Relaxed surfaces of Pd2As3Se (P21)

Miller indices refer to the conventional cell with roughly a = 6.1 Å, b = 6.1 Å, c = 6.1 Å, beta = 90.1°. A slab's termination, or an adsorbate's site, needn't be the most stable one. Unless it was free, the lattice is the bulk crystal's, which may come from another functional.

A (001) slab with C added as an adsorbate (12 As, 1 C, 8 Pd and 4 Se atoms), relaxed in RPBE with the first 16 atoms held:
25
Lattice="6.1678 0 0 0 6.1739 0 0 0 24.9844" pbc="T T F"
Se 2.296 2.182 5.911
As 0.744 5.234 6.031
Pd 6.145 2.979 6.791
Pd 3.01 6.036 6.766
As 5.419 0.598 7.241
As 3.739 3.685 7.25
As 2.244 0.851 8.98
As 0.669 3.999 9.002
Pd 3.011 3.184 9.648
Pd 6.103 0.174 9.728
As 5.387 2.538 10.355
Se 3.678 5.606 10.418
Se 2.279 2.519 12.066
As 0.57 5.625 12.129
Pd 2.946 0.097 12.837
Pd 6.021 3.261 12.756
As 5.316 0.936 13.45
As 3.738 3.976 13.583
As 1.952 0.736 15.199
As 0.49 3.668 15.242
C 5.994 0.68 15.289
Pd 2.896 3.018 15.813
Pd 4.961 5.206 15.979
As 5.297 2.067 16.573
Se 2.656 5.414 16.988

A (001) slab with C added as an adsorbate (12 As, 1 C, 8 Pd and 4 Se atoms), relaxed in RPBE with the first 16 atoms held:
25
Lattice="6.1678 0 0 0 6.1739 0 0 0 24.9844" pbc="T T F"
Se 2.296 2.182 5.911
As 0.744 5.234 6.031
Pd 6.145 2.979 6.791
Pd 3.01 6.036 6.766
As 5.419 0.598 7.241
As 3.739 3.685 7.25
As 2.244 0.851 8.98
As 0.669 3.999 9.002
Pd 3.011 3.184 9.648
Pd 6.103 0.174 9.728
As 5.387 2.538 10.355
Se 3.678 5.606 10.418
Se 2.279 2.519 12.066
As 0.57 5.625 12.129
Pd 2.946 0.097 12.837
Pd 6.021 3.261 12.756
As 5.302 0.888 13.462
As 3.706 3.967 13.503
As 2.247 0.76 15.244
As 0.528 3.786 15.305
Pd 6.016 0.221 15.82
Pd 2.935 3.13 15.796
C 5.776 2.354 16.21
Se 3.637 5.499 16.714
As 4.553 2.057 17.523

A (001) slab (12 As, 8 Pd and 4 Se atoms), relaxed in RPBE with the first 16 atoms held:
24
Lattice="6.1678 0 0 0 6.1739 0 0 0 24.9844" pbc="T T F"
Se 2.296 2.182 5.911
As 0.744 5.234 6.031
Pd 6.145 2.979 6.791
Pd 3.01 6.036 6.766
As 5.419 0.598 7.241
As 3.739 3.685 7.25
As 2.244 0.851 8.98
As 0.669 3.999 9.002
Pd 3.011 3.184 9.648
Pd 6.103 0.174 9.728
As 5.387 2.538 10.355
Se 3.678 5.606 10.418
Se 2.279 2.519 12.066
As 0.57 5.625 12.129
Pd 2.946 0.097 12.837
Pd 6.021 3.261 12.756
As 5.29 0.91 13.487
As 3.711 3.939 13.505
As 2.226 0.596 15.237
As 0.547 3.685 15.242
Pd 2.959 2.948 15.714
Pd 5.988 6.059 15.697
As 5.228 2.143 16.451
Se 3.67 5.267 16.576

A (001) slab with CH3 added as an adsorbate (12 As, 1 C, 3 H, 8 Pd and 4 Se atoms), relaxed in RPBE with the first 16 atoms held:
28
Lattice="6.1678 0 0 0 6.1739 0 0 0 24.9844" pbc="T T F"
Se 2.296 2.182 5.911
As 0.744 5.234 6.031
Pd 6.145 2.979 6.791
Pd 3.01 6.036 6.766
As 5.419 0.598 7.241
As 3.739 3.685 7.25
As 2.244 0.851 8.98
As 0.669 3.999 9.002
Pd 3.011 3.184 9.648
Pd 6.103 0.174 9.728
As 5.387 2.538 10.355
Se 3.678 5.606 10.418
Se 2.279 2.519 12.066
As 0.57 5.625 12.129
Pd 2.946 0.097 12.837
Pd 6.021 3.261 12.756
As 5.291 0.886 13.451
As 3.713 3.954 13.487
As 0.592 3.821 15.209
As 2.221 0.688 15.277
Pd 2.944 3.058 15.775
Pd 6.002 6.146 15.764
As 5.247 2.268 16.412
Se 3.651 5.386 16.65
C 5.618 2.51 18.366
H 0.501 2.265 18.561
H 5.41 3.547 18.654
H 4.962 1.826 18.919
